Relaxed structures: P42/mnm SnO2(101) on C2/m Ga2O3(100)

2 cells of SnO2(101) on 3 of Ga2O3(100), with [10-1] along [001]; the film is strained by +1.3% and −4.0% in the plane and +1.3% along its normal. The learned potential PET-MAD placed the film on the substrate, for up to three pairs of terminations. DFT then relaxed up to 6 Å on each side of the interface, with the rest of the substrate held and the rest of the film rigid, and the same atoms of each slab alone.

The strained slab of P42/mnm SnO2(101) alone (56 O and 28 Sn atoms), relaxed in r2SCAN+rVV10:
84
Lattice="0 5.807 0 -9.119 0 0 0 0 32" pbc="T T F"
O -7.055 1.291 7.077
O -2.495 1.291 7.077
O -6.459 4.195 7.077
O -1.899 4.195 7.076
Sn -5.797 0.026 7.97
Sn -1.237 0.025 7.97
Sn -7.716 2.929 7.97
Sn -3.156 2.929 7.97
O -4.743 1.755 8.693
O -0.183 1.755 8.693
O -8.77 4.659 8.694
O -4.211 4.658 8.694
O -6.503 0.203 9.862
O -1.943 0.202 9.862
O -7.01 3.106 9.862
O -2.451 3.106 9.862
Sn -5.582 1.883 10.616
Sn -1.022 1.883 10.616
Sn -7.931 4.786 10.617
Sn -3.371 4.786 10.617
O -8.778 0.65 11.444
O -4.219 0.649 11.444
O -4.735 3.554 11.443
O -0.175 3.553 11.443
O -6.474 1.968 12.494
O -1.915 1.968 12.494
O -7.04 4.872 12.496
O -2.48 4.872 12.496
Sn -7.896 0.764 13.308
Sn -3.336 0.764 13.308
Sn -5.617 3.667 13.307
Sn -1.057 3.667 13.307
O -8.753 2.463 14.12
O -4.194 2.463 14.12
O -4.761 5.367 14.119
O -0.202 5.367 14.119
O -7.04 0.88 15.189
O -2.48 0.88 15.189
O -6.474 3.783 15.187
O -1.915 3.783 15.187
Sn -7.896 2.579 16.001
Sn -3.336 2.579 16.001
Sn -5.617 5.482 15.999
Sn -1.057 5.482 15.999
O -4.761 1.376 16.812
O -0.202 1.376 16.812
O -8.753 4.279 16.813
O -4.194 4.279 16.813
O -7.04 2.696 17.881
O -2.48 2.696 17.881
O -6.474 5.599 17.879
O -1.915 5.599 17.879
Sn -5.617 1.491 18.692
Sn -1.057 1.491 18.692
Sn -7.896 4.395 18.693
Sn -3.336 4.395 18.693
O -8.753 0.287 19.505
O -4.194 0.287 19.505
O -4.761 3.191 19.504
O -0.202 3.191 19.504
O -6.502 1.608 20.552
O -1.942 1.608 20.552
O -7.011 4.514 20.553
O -2.451 4.514 20.553
Sn -7.861 0.371 21.387
Sn -3.302 0.371 21.387
Sn -5.652 3.273 21.386
Sn -1.092 3.273 21.386
O -8.784 2.046 22.136
O -4.225 2.046 22.136
O -4.731 4.952 22.135
O -0.171 4.952 22.135
O -7.021 0.505 23.307
O -2.461 0.505 23.307
O -6.496 3.409 23.306
O -1.936 3.409 23.306
Sn -8.079 2.233 24.035
Sn -3.52 2.233 24.035
Sn -5.434 5.137 24.034
Sn -0.875 5.137 24.034
O -4.778 0.968 24.935
O -0.219 0.968 24.935
O -8.742 3.87 24.935
O -4.182 3.87 24.935
